Relaxed surfaces of YNiBiO (P4/nmm)

Miller indices refer to the conventional cell with roughly a = 3.9 Å, c = 9.9 Å. A slab's termination, or an adsorbate's site, needn't be the most stable one. Unless it was free, the lattice is the bulk crystal's, which may come from another functional.

A (001) slab (2 Bi, 2 Ni, 2 O and 2 Y atoms, net moment 0.2 μB), relaxed in RPBE with the first 4 atoms held:
8
Lattice="3.8971 0 0 0 3.8971 0 0 0 23.5514" pbc="T T F"
Y 2.923 2.923 6.421
O 2.923 0.974 7.453
O 0.974 2.923 7.453
Y 0.974 0.974 8.633
Bi 2.923 2.923 10.802
Ni 2.923 0.974 12.68
Ni 0.974 2.923 12.68
Bi 0.974 0.974 14.527

A (001) slab with H added as an adsorbate (8 Bi, 1 H, 8 Ni, 8 O and 8 Y atoms, net moment 3.1 μB), relaxed in RPBE with the first 16 atoms held:
33
Lattice="7.7943 0 0 0 7.7943 0 0 0 23.5514" pbc="T T F"
Bi 0.974 0.974 6.377
Bi 4.871 0.974 6.377
Bi 0.974 4.871 6.377
Bi 4.871 4.871 6.377
Ni 2.923 0.974 8.222
Ni 6.82 0.974 8.222
Ni 0.974 2.923 8.222
Ni 4.871 2.923 8.222
Ni 2.923 4.871 8.222
Ni 6.82 4.871 8.222
Ni 0.974 6.82 8.222
Ni 4.871 6.82 8.222
Bi 2.923 2.923 10.111
Bi 6.82 2.923 10.111
Bi 2.923 6.82 10.111
Bi 6.82 6.82 10.111
Y 0.956 0.974 12.193
Y 4.89 0.974 12.193
Y 1.024 4.871 12.37
Y 4.821 4.871 12.37
O 2.923 0.974 13.264
O 6.82 0.974 13.402
O 0.981 2.892 13.524
O 4.864 2.892 13.524
O 6.82 4.871 13.507
O 0.981 6.85 13.524
O 4.864 6.85 13.524
O 2.923 4.871 13.625
Y 2.923 2.78 14.527
Y 6.82 2.891 14.473
Y 6.82 6.852 14.473
Y 2.923 6.962 14.527
H 2.923 0.974 15.896

A (001) slab with H added as an adsorbate (8 Bi, 1 H, 8 Ni, 8 O and 8 Y atoms, net moment 1.5 μB), relaxed in RPBE with the first 16 atoms held:
33
Lattice="7.7943 0 0 0 7.7943 0 0 0 23.5514" pbc="T T F"
Bi 0.974 0.974 6.377
Bi 4.871 0.974 6.377
Bi 0.974 4.871 6.377
Bi 4.871 4.871 6.377
Ni 2.923 0.974 8.222
Ni 6.82 0.974 8.222
Ni 0.974 2.923 8.222
Ni 4.871 2.923 8.222
Ni 2.923 4.871 8.222
Ni 6.82 4.871 8.222
Ni 0.974 6.82 8.222
Ni 4.871 6.82 8.222
Bi 2.923 2.923 10.111
Bi 6.82 2.923 10.111
Bi 2.923 6.82 10.111
Bi 6.82 6.82 10.111
Y 0.971 0.971 12.194
Y 4.895 0.993 12.293
Y 0.993 4.895 12.293
Y 4.855 4.855 12.417
O 2.932 0.977 13.353
O 6.842 0.973 13.437
O 0.977 2.932 13.353
O 0.973 6.842 13.437
O 4.885 2.908 13.607
O 2.908 4.885 13.607
O 6.834 4.869 13.564
O 4.869 6.834 13.564
Y 2.834 2.834 14.52
Y 6.909 2.872 14.515
Y 6.848 6.848 14.504
Y 2.872 6.909 14.515
H 1.353 1.353 15.622

A (001) slab with H added as an adsorbate (8 Bi, 1 H, 8 Ni, 8 O and 8 Y atoms, net moment 1.5 μB), relaxed in RPBE with the first 16 atoms held:
33
Lattice="7.7943 0 0 0 7.7943 0 0 0 23.5514" pbc="T T F"
Bi 0.974 0.974 6.377
Bi 4.871 0.974 6.377
Bi 0.974 4.871 6.377
Bi 4.871 4.871 6.377
Ni 2.923 0.974 8.222
Ni 6.82 0.974 8.222
Ni 0.974 2.923 8.222
Ni 4.871 2.923 8.222
Ni 2.923 4.871 8.222
Ni 6.82 4.871 8.222
Ni 0.974 6.82 8.222
Ni 4.871 6.82 8.222
Bi 2.923 2.923 10.111
Bi 6.82 2.923 10.111
Bi 2.923 6.82 10.111
Bi 6.82 6.82 10.111
Y 0.974 0.974 12.197
Y 4.871 0.974 12.303
Y 0.974 4.871 12.303
Y 4.871 4.871 12.456
O 2.919 0.974 13.387
O 6.824 0.974 13.387
O 0.974 2.919 13.387
O 0.974 6.824 13.387
O 4.871 2.908 13.61
O 2.908 4.871 13.61
O 6.835 4.871 13.61
O 4.871 6.835 13.61
Y 2.845 2.845 14.529
Y 6.898 2.845 14.529
Y 2.845 6.898 14.529
Y 6.898 6.898 14.529
H 0.974 0.974 15.54

A (001) slab with S added as an adsorbate (8 Bi, 8 Ni, 8 O, 1 S and 8 Y atoms, net moment 1.8 μB), relaxed in RPBE with the first 16 atoms held:
33
Lattice="7.7943 0 0 0 7.7943 0 0 0 23.5514" pbc="T T F"
Bi 0.974 0.974 6.377
Bi 4.871 0.974 6.377
Bi 0.974 4.871 6.377
Bi 4.871 4.871 6.377
Ni 2.923 0.974 8.222
Ni 6.82 0.974 8.222
Ni 0.974 2.923 8.222
Ni 4.871 2.923 8.222
Ni 2.923 4.871 8.222
Ni 6.82 4.871 8.222
Ni 0.974 6.82 8.222
Ni 4.871 6.82 8.222
Bi 2.923 2.923 10.111
Bi 6.82 2.923 10.111
Bi 2.923 6.82 10.111
Bi 6.82 6.82 10.111
Y 0.972 0.974 12.144
Y 4.869 0.974 12.304
Y 0.972 4.871 12.305
Y 4.869 4.871 12.622
O 2.915 0.974 13.33
O 6.823 0.974 13.33
O 0.972 2.917 13.33
O 0.972 6.825 13.33
O 4.869 2.877 13.716
O 2.875 4.871 13.717
O 6.864 4.871 13.716
O 4.869 6.866 13.716
Y 2.787 2.789 14.557
Y 6.951 2.79 14.556
Y 2.787 6.953 14.557
Y 6.951 6.953 14.556
S 0.972 0.974 16.018

A (001) slab (8 Bi, 8 Ni, 8 O and 8 Y atoms, net moment 2.5 μB), relaxed in RPBE with the first 16 atoms held:
32
Lattice="7.7943 0 0 0 7.7943 0 0 0 23.5514" pbc="T T F"
Bi 0.974 0.974 6.377
Bi 4.871 0.974 6.377
Bi 0.974 4.871 6.377
Bi 4.871 4.871 6.377
Ni 2.923 0.974 8.222
Ni 6.82 0.974 8.222
Ni 0.974 2.923 8.222
Ni 4.871 2.923 8.222
Ni 2.923 4.871 8.222
Ni 6.82 4.871 8.222
Ni 0.974 6.82 8.222
Ni 4.871 6.82 8.222
Bi 2.923 2.923 10.111
Bi 6.82 2.923 10.111
Bi 2.923 6.82 10.111
Bi 6.82 6.82 10.111
Y 0.972 0.974 12.239
Y 4.869 0.974 12.268
Y 0.972 4.871 12.268
Y 4.869 4.871 12.289
O 2.918 0.974 13.449
O 6.82 0.974 13.448
O 0.972 2.921 13.449
O 0.972 6.822 13.449
O 4.869 2.924 13.496
O 2.922 4.871 13.497
O 6.817 4.871 13.496
O 4.869 6.819 13.496
Y 2.904 2.906 14.482
Y 6.834 2.907 14.482
Y 2.904 6.836 14.482
Y 6.834 6.836 14.482
